Relaxed structures from a DFT study of interstitial Cr at the perfect screw dislocation in Si (Fd-3m)

They can include metastable forms and reference structures, such as a clean host or a free molecule. Learned potentials proposed many of the starting structures, and made any amorphous part.

The defect in the dipole's cell (CrSi576, net moment 4 μB), relaxed in r2SCAN:
577
Lattice="20.3435 -18.8596 1.9249 19.8426 18.8596 -1.9245 0 0 15.3992" pbc="T T T"
Si 28.889 9.814 -0.956
Si 13.285 8.963 -0.697
Si 26.654 9.077 -0.733
Si 13.279 6.608 -0.63
Si 15.505 9.767 -0.557
Si 24.411 13.01 -0.578
Si 17.763 5.874 -0.462
Si 24.435 5.927 -0.527
Si 19.981 6.682 -0.45
Si 19.972 9.038 -0.494
Si 22.194 9.844 -0.536
Si 15.507 12.124 -0.527
Si 22.188 12.202 -0.486
Si 17.724 12.93 -0.448
Si 17.792 3.52 -0.32
Si 17.706 15.285 -0.317
Si 19.915 16.103 -0.293
Si 13.571 -0.453 0.049
Si 15.736 0.363 -0.028
Si 39.072 0.386 0.001
Si 19.852 18.454 -0.047
Si 5.594 0.44 0.078
Si 28.769 0.54 0.309
Si 24.639 -3.51 0.398
Si 13.505 -2.813 0.359
Si 5.485 2.784 0.356
Si 34.529 3.472 0.39
Si 26.86 -2.705 0.544
Si 32.311 2.651 0.518
Si 11.319 -3.703 0.643
Si 7.717 3.506 0.607
Si 11.307 -6.022 0.717
Si 7.709 5.88 0.702
Si 29.148 -6.683 0.841
Si 30.013 6.672 0.847
Si 30.021 9.03 0.921
Si 9.055 -6.686 1.042
Si 9.925 6.647 1.05
Si 9.926 9.01 0.971
Si 31.378 -5.951 1.177
Si 27.753 3.682 1.236
Si 27.762 6.003 1.168
Si 12.165 9.743 1.192
Si 25.542 9.856 1.237
Si 31.382 -3.597 1.262
Si 12.204 2.677 1.349
Si 14.408 5.845 1.345
Si 25.543 12.218 1.299
Si 6.762 -2.665 1.377
Si 16.632 6.642 1.438
Si 23.321 6.708 1.408
Si 16.626 8.998 1.387
Si 23.317 9.065 1.373
Si 18.846 9.804 1.431
Si 14.386 12.898 1.389
Si 4.543 -3.487 1.498
Si 33.597 -2.816 1.523
Si 25.568 2.792 1.533
Si 14.424 3.486 1.492
Si 21.102 5.903 1.484
Si 18.838 12.16 1.474
Si 21.056 12.966 1.464
Si 10.285 -0.55 1.602
Si 18.915 2.735 1.641
Si 21.126 3.547 1.619
Si 21.028 15.32 1.605
Si 33.546 -0.467 1.82
Si 23.337 -0.382 1.927
Si 2.198 0.415 1.905
Si 12.405 0.353 1.883
Si 18.984 0.385 1.914
Si 25.504 0.434 1.862
Si 35.747 0.357 1.91
Si 16.779 -0.432 1.959
Si 6.673 -0.341 2.026
Si 19.161 -16.122 2.176
Si 21.371 -15.306 2.199
Si 21.278 -3.541 2.211
Si 16.831 -2.785 2.188
Si 21.348 -12.952 2.331
Si 19.088 -6.701 2.338
Si 21.307 -5.895 2.349
Si 14.62 -3.59 2.29
Si 23.489 -2.724 2.259
Si 35.666 2.702 2.26
Si 4.36 3.573 2.283
Si 16.883 -12.22 2.372
Si 23.566 -12.149 2.406
Si 16.875 -9.862 2.422
Si 23.565 -9.792 2.439
Si 19.097 -9.057 2.38
Si 14.631 -5.944 2.42
Si 14.66 -13.024 2.464
Si 25.79 -6.632 2.513
Si 10.154 -2.773 2.51
Si 12.413 -9.09 2.622
Si 25.785 -8.987 2.576
Si 12.416 -6.742 2.629
Si 28.04 -3.502 2.578
Si 31.159 3.486 2.556
Si 28.027 -5.869 2.699
Si 8.812 2.866 2.654
Si 31.154 5.851 2.696
Si 28.797 0.569 2.794
Si 8.708 0.56 2.93
Si 28.892 9.831 2.899
Si 7.934 -5.867 3.034
Si 11.058 5.847 3.044
Si 32.518 -6.772 3.108
Si 28.912 2.873 3.075
Si 26.657 6.728 3.147
Si 26.659 9.081 3.138
Si 7.946 -3.498 3.153
Si 30.268 -2.816 3.166
Si 11.06 3.481 3.183
Si 13.283 6.631 3.233
Si 13.278 8.992 3.17
Si 24.439 5.931 3.328
Si 15.505 9.773 3.298
Si 22.192 9.837 3.313
Si 15.501 12.128 3.328
Si 24.409 12.998 3.265
Si 34.722 -3.608 3.438
Si 17.756 5.867 3.388
Si 19.976 6.675 3.398
Si 19.971 9.032 3.354
Si 22.187 12.194 3.362
Si 17.717 12.937 3.408
Si 36.93 -2.791 3.549
Si 3.395 -2.72 3.482
Si 15.564 2.697 3.475
Si 17.78 3.511 3.527
Si 24.458 3.576 3.458
Si 17.693 15.293 3.541
Si 22.247 2.767 3.564
Si 19.905 16.105 3.564
Si 26.777 -0.333 3.736
Si 3.239 -0.38 3.822
Si 36.892 -0.438 3.791
Si 15.604 0.355 3.833
Si 22.3 0.418 3.842
Si 32.535 0.359 3.825
Si 39.092 0.383 3.84
Si 19.83 18.455 3.837
Si 13.379 -0.46 3.932
Si 20.108 -0.402 3.864
Si 5.404 0.435 3.899
Si 30.431 -0.592 3.976
Si 22.494 -16.095 4.099
Si 18.037 -15.344 4.136
Si 17.954 -3.569 4.127
Si 20.165 -2.754 4.107
Si 24.642 -3.485 4.242
Si 13.49 -2.804 4.208
Si 5.471 2.794 4.209
Si 34.528 3.488 4.244
Si 18.01 -12.987 4.275
Si 24.687 -12.932 4.334
Si 20.229 -12.179 4.266
Si 20.222 -9.822 4.307
Si 22.444 -9.017 4.349
Si 15.756 -6.726 4.332
Si 22.44 -6.657 4.298
Si 17.975 -5.924 4.257
Si 13.541 -12.24 4.434
Si 15.759 -9.083 4.363
Si 24.663 -5.849 4.393
Si 26.863 -2.663 4.358
Si 32.312 2.68 4.381
Si 26.909 -12.152 4.505
Si 13.54 -9.887 4.5
Si 26.91 -9.797 4.518
Si 11.258 -3.526 4.457
Si 7.657 3.684 4.494
Si 11.266 -5.9 4.553
Si 7.669 6.004 4.568
Si 29.145 -6.689 4.69
Si 30.021 6.658 4.686
Si 29.139 -9.047 4.764
Si 9.927 9.026 4.821
Si 30.021 9.019 4.762
Si 9.05 -6.667 4.901
Si 9.921 6.667 4.895
Si 31.399 -6.032 5.007
Si 27.798 5.907 5.021
Si 31.41 -3.715 5.068
Si 27.809 3.545 5.098
Si 12.155 9.781 5.069
Si 25.532 9.869 5.089
Si 6.773 -2.697 5.198
Si 12.213 2.647 5.228
Si 14.409 5.829 5.195
Si 16.628 8.996 5.237
Si 23.313 9.064 5.224
Si 25.532 12.223 5.154
Si 14.381 12.903 5.247
Si 4.551 -3.505 5.338
Si 14.433 3.467 5.347
Si 21.098 5.905 5.332
Si 16.632 6.638 5.29
Si 23.316 6.707 5.258
Si 18.85 9.802 5.28
Si 18.844 12.16 5.32
Si 21.064 12.969 5.312
Si 33.597 -2.838 5.362
Si 25.589 2.789 5.383
Si 21.04 15.326 5.449
Si 8.69 0.531 5.452
Si 18.909 2.735 5.485
Si 21.12 3.55 5.465
Si 33.665 -0.486 5.67
Si 6.571 -0.373 5.732
Si 18.973 0.384 5.735
Si 25.712 0.447 5.693
Si 16.782 -0.435 5.759
Si 23.481 -0.366 5.771
Si 2.194 0.413 5.809
Si 35.822 0.356 5.766
Si 12.3 0.322 5.878
Si 19.166 -16.126 6.025
Si 21.377 -15.315 6.047
Si 16.826 -2.785 6.027
Si 14.616 -3.594 6.134
Si 21.297 -3.527 6.064
Si 23.515 -2.71 6.116
Si 35.67 2.698 6.105
Si 4.357 3.573 6.14
Si 21.354 -12.958 6.18
Si 16.885 -12.211 6.224
Si 19.101 -9.049 6.232
Si 19.096 -6.692 6.191
Si 21.316 -5.884 6.201
Si 14.664 -13.013 6.322
Si 23.573 -12.154 6.257
Si 16.88 -9.853 6.274
Si 23.566 -9.798 6.288
Si 14.632 -5.948 6.26
Si 12.408 -9.086 6.442
Si 25.792 -9.014 6.42
Si 12.409 -6.73 6.43
Si 25.787 -6.651 6.356
Si 28.005 -3.496 6.398
Si 30.339 -0.564 6.435
Si 8.821 2.754 6.36
Si 31.141 3.497 6.414
Si 28.01 -5.863 6.541
Si 10.164 -2.884 6.504
Si 31.143 5.861 6.551
Si 28.891 9.813 6.744
Si 10.266 -0.578 6.781
Si 7.918 -5.864 6.893
Si 30.249 -2.852 6.886
Si 11.041 5.845 6.885
Si 32.496 -6.72 7.003
Si 7.916 -3.499 7.032
Si 28.936 2.779 7.007
Si 11.029 3.477 7.004
Si 26.656 6.718 6.963
Si 13.282 8.967 7.007
Si 26.657 9.068 6.968
Si 13.278 6.61 7.073
Si 15.503 9.77 7.146
Si 24.413 13.007 7.124
Si 17.765 5.873 7.239
Si 24.439 5.924 7.171
Si 19.975 9.037 7.206
Si 22.196 9.842 7.165
Si 15.504 12.127 7.176
Si 22.19 12.2 7.215
Si 34.708 -3.605 7.292
Si 3.415 -2.721 7.324
Si 15.582 2.703 7.333
Si 24.455 3.569 7.302
Si 19.983 6.68 7.25
Si 17.722 12.931 7.253
Si 36.914 -2.787 7.411
Si 22.242 2.765 7.404
Si 17.792 3.52 7.38
Si 17.701 15.286 7.383
Si 19.911 16.103 7.406
Si 32.348 0.34 7.488
Si 22.297 0.412 7.643
Si 13.57 -0.454 7.748
Si 3.372 -0.378 7.68
Si 20.088 -0.403 7.69
Si 36.852 -0.437 7.687
Si 26.745 -0.339 7.735
Si 15.736 0.361 7.672
Si 39.048 0.384 7.714
Si 19.846 18.455 7.653
Si 5.596 0.44 7.78
Si 28.892 0.569 7.81
Si 22.488 -16.092 7.961
Si 18.038 -15.342 7.983
Si 17.946 -3.564 7.973
Si 20.158 -2.753 7.951
Si 18.012 -12.986 8.123
Si 20.231 -12.179 8.112
Si 22.443 -6.658 8.148
Si 17.968 -5.92 8.105
Si 24.659 -3.492 8.097
Si 13.504 -2.813 8.059
Si 5.486 2.785 8.057
Si 34.512 3.471 8.084
Si 24.689 -12.93 8.194
Si 20.224 -9.823 8.155
Si 15.754 -9.079 8.214
Si 22.446 -9.017 8.197
Si 15.748 -6.723 8.182
Si 24.666 -5.854 8.241
Si 26.882 -2.675 8.238
Si 32.288 2.648 8.209
Si 13.528 -12.222 8.284
Si 13.526 -9.86 8.347
Si 11.319 -3.703 8.343
Si 7.718 3.509 8.306
Si 26.904 -12.128 8.404
Si 26.907 -9.777 8.395
Si 11.306 -6.022 8.417
Si 7.71 5.884 8.401
Si 29.136 -6.664 8.537
Si 30.013 6.665 8.545
Si 29.142 -9.03 8.616
Si 30.02 9.025 8.62
Si 9.055 -6.688 8.742
Si 9.925 6.654 8.748
Si 9.924 9.018 8.667
Si 31.343 -5.88 8.876
Si 27.767 3.645 8.921
Si 27.768 5.975 8.869
Si 12.157 9.769 8.884
Si 25.546 9.848 8.938
Si 31.329 -3.484 8.963
Si 12.204 2.676 9.049
Si 14.41 5.842 9.042
Si 25.545 12.212 8.999
Si 6.764 -2.666 9.077
Si 16.633 6.643 9.138
Si 23.325 6.705 9.106
Si 16.627 8.999 9.086
Si 23.319 9.062 9.073
Si 18.848 9.803 9.13
Si 14.377 12.913 9.085
Si 4.546 -3.489 9.198
Si 33.578 -2.814 9.215
Si 25.573 2.789 9.232
Si 14.425 3.484 9.191
Si 21.105 5.901 9.182
Si 18.84 12.159 9.171
Si 21.058 12.966 9.162
Si 10.286 -0.551 9.302
Si 18.917 2.733 9.339
Si 21.129 3.545 9.316
Si 21.03 15.32 9.301
Cr 30.648 -0.355 9.442
Si 33.426 -0.473 9.492
Si 23.362 -0.38 9.62
Si 2.194 0.416 9.605
Si 12.405 0.352 9.582
Si 18.989 0.383 9.606
Si 25.538 0.433 9.564
Si 35.662 0.373 9.61
Si 16.782 -0.433 9.655
Si 6.677 -0.341 9.726
Si 19.153 -16.123 9.88
Si 21.366 -15.307 9.9
Si 21.283 -3.539 9.909
Si 16.833 -2.786 9.885
Si 21.346 -12.952 10.031
Si 19.089 -6.701 10.037
Si 21.308 -5.894 10.048
Si 14.62 -3.591 9.989
Si 23.494 -2.724 9.957
Si 35.641 2.714 9.964
Si 4.36 3.575 9.982
Si 16.877 -12.222 10.071
Si 23.565 -12.148 10.106
Si 16.874 -9.863 10.122
Si 23.566 -9.789 10.139
Si 19.096 -9.058 10.08
Si 14.631 -5.946 10.119
Si 14.651 -13.025 10.162
Si 25.79 -6.622 10.214
Si 10.155 -2.775 10.21
Si 12.412 -9.093 10.321
Si 25.786 -8.979 10.276
Si 12.416 -6.744 10.329
Si 28.033 -3.478 10.282
Si 31.135 3.467 10.261
Si 28.026 -5.851 10.404
Si 8.813 2.867 10.353
Si 31.142 5.837 10.396
Si 8.711 0.561 10.63
Si 28.892 9.825 10.599
Si 7.935 -5.869 10.734
Si 11.059 5.849 10.74
Si 32.501 -6.735 10.796
Si 28.744 0.517 10.807
Si 28.888 2.836 10.793
Si 26.663 6.708 10.85
Si 26.663 9.067 10.839
Si 7.947 -3.5 10.853
Si 30.215 -2.698 10.936
Si 11.061 3.482 10.881
Si 13.284 6.633 10.924
Si 13.278 8.995 10.855
Si 24.44 5.928 11.029
Si 15.504 9.779 10.993
Si 22.193 9.836 11.011
Si 15.498 12.136 11.022
Si 24.409 12.997 10.962
Si 34.711 -3.59 11.139
Si 17.757 5.866 11.086
Si 19.977 6.674 11.096
Si 19.971 9.031 11.053
Si 22.188 12.193 11.061
Si 17.717 12.939 11.101
Si 36.922 -2.785 11.245
Si 3.396 -2.72 11.179
Si 15.565 2.696 11.173
Si 17.781 3.51 11.225
Si 24.458 3.573 11.155
Si 17.696 15.295 11.233
Si 22.247 2.765 11.262
Si 19.907 16.106 11.258
Si 3.242 -0.379 11.517
Si 26.708 -0.375 11.5
Si 36.855 -0.432 11.476
Si 15.607 0.354 11.529
Si 22.298 0.414 11.529
Si 39.069 0.384 11.527
Si 19.83 18.457 11.519
Si 13.381 -0.461 11.63
Si 20.106 -0.404 11.557
Si 5.407 0.436 11.596
Si 32.433 0.369 11.59
Si 22.493 -16.094 11.798
Si 18.023 -15.348 11.836
Si 17.952 -3.571 11.825
Si 20.163 -2.756 11.804
Si 24.626 -3.501 11.948
Si 13.49 -2.805 11.907
Si 5.473 2.794 11.907
Si 18.002 -12.991 11.975
Si 24.687 -12.931 12.033
Si 20.223 -12.184 11.965
Si 20.217 -9.827 12.007
Si 22.44 -9.023 12.049
Si 15.754 -6.73 12.031
Si 22.432 -6.665 11.999
Si 17.972 -5.927 11.956
Si 34.511 3.489 11.954
Si 13.53 -12.249 12.135
Si 15.754 -9.088 12.063
Si 24.653 -5.86 12.097
Si 26.846 -2.697 12.083
Si 30.32 -0.523 12.116
Si 32.285 2.694 12.102
Si 26.91 -12.149 12.204
Si 13.534 -9.894 12.2
Si 26.911 -9.793 12.217
Si 11.258 -3.528 12.157
Si 7.658 3.684 12.192
Si 11.265 -5.903 12.253
Si 7.67 6.003 12.266
Si 29.147 -6.68 12.39
Si 30.013 6.647 12.39
Si 29.141 -9.04 12.463
Si 9.93 9.024 12.518
Si 30.018 9.011 12.464
Si 9.05 -6.671 12.601
Si 9.922 6.666 12.592
Si 31.396 -6.002 12.705
Si 27.794 5.891 12.737
Si 31.417 -3.674 12.777
Si 27.799 3.521 12.825
Si 12.161 9.771 12.755
Si 25.532 9.869 12.784
Si 6.773 -2.697 12.897
Si 12.214 2.647 12.926
Si 14.409 5.831 12.889
Si 16.627 8.997 12.932
Si 23.313 9.065 12.923
Si 25.531 12.223 12.851
Si 14.385 12.91 12.944
Si 4.551 -3.505 13.035
Si 14.434 3.468 13.044
Si 21.097 5.905 13.031
Si 16.632 6.638 12.987
Si 23.315 6.708 12.957
Si 18.849 9.804 12.977
Si 18.843 12.161 13.016
Si 21.063 12.97 13.009
Si 33.604 -2.809 13.074
Si 25.573 2.781 13.087
Si 21.04 15.327 13.146
Si 8.69 0.531 13.151
Si 18.908 2.734 13.184
Si 21.119 3.549 13.163
Si 33.658 -0.455 13.389
Si 6.571 -0.373 13.43
Si 18.971 0.383 13.43
Si 25.638 0.435 13.411
Si 16.781 -0.436 13.457
Si 23.428 -0.377 13.482
Si 2.195 0.414 13.498
Si 35.824 0.363 13.466
Si 12.302 0.322 13.576
Si 19.16 -16.126 13.722
Si 21.374 -15.316 13.744
Si 16.825 -2.786 13.726
Si 14.615 -3.596 13.834
Si 21.284 -3.535 13.765
Si 23.497 -2.721 13.819
Si 35.673 2.703 13.805
Si 4.357 3.572 13.837
Si 21.351 -12.96 13.878
Si 16.879 -12.214 13.924
Si 19.097 -9.053 13.932
Si 19.09 -6.697 13.891
Si 21.309 -5.891 13.901
Si 14.657 -13.014 14.024
Si 23.571 -12.158 13.956
Si 16.875 -9.857 13.974
Si 23.564 -9.802 13.988
Si 14.63 -5.951 13.959
Si 12.405 -9.092 14.143
Si 25.791 -9.021 14.121
Si 12.407 -6.735 14.13
Si 25.784 -6.659 14.059
Si 28.008 -3.518 14.119
Si 8.821 2.753 14.059
Si 31.118 3.48 14.144
Si 28.011 -5.881 14.25
Si 10.164 -2.884 14.203
Si 31.133 5.85 14.258
Si 10.267 -0.578 14.479
Si 7.917 -5.864 14.592
Si 30.419 -0.624 14.551
Si 11.042 5.844 14.583
Si 32.509 -6.736 14.684
Si 7.916 -3.499 14.731
Si 30.264 -2.935 14.655
Si 11.029 3.477 14.703
Si 26.648 6.73 14.661
Si 28.909 2.752 14.763
Si 34.72 -3.595 14.996
Si 3.414 -2.72 15.021
Si 15.581 2.705 15.032
Si 24.448 3.572 15.004
Si 36.928 -2.787 15.106
Si 22.235 2.766 15.107
Si 32.448 0.322 15.311
Si 3.368 -0.377 15.375
Si 20.069 -0.405 15.395
Si 26.658 -0.382 15.424
Si 36.888 -0.437 15.371
Si 22.269 0.413 15.353
Si 22.488 -16.093 15.657
Si 18.04 -15.34 15.682
Si 17.941 -3.567 15.674
Si 20.151 -2.755 15.653
Si 18.012 -12.986 15.822
Si 20.23 -12.181 15.811
Si 22.435 -6.666 15.848
Si 17.964 -5.923 15.806
Si 24.688 -12.933 15.892
Si 20.222 -9.826 15.854
Si 15.75 -9.083 15.914
Si 22.442 -9.022 15.897
Si 15.745 -6.726 15.883
Si 24.658 -5.868 15.942
Si 13.522 -12.231 15.989
Si 13.522 -9.867 16.048
Si 26.904 -12.134 16.103
Si 26.907 -9.784 16.095
Si 29.144 -9.044 16.317
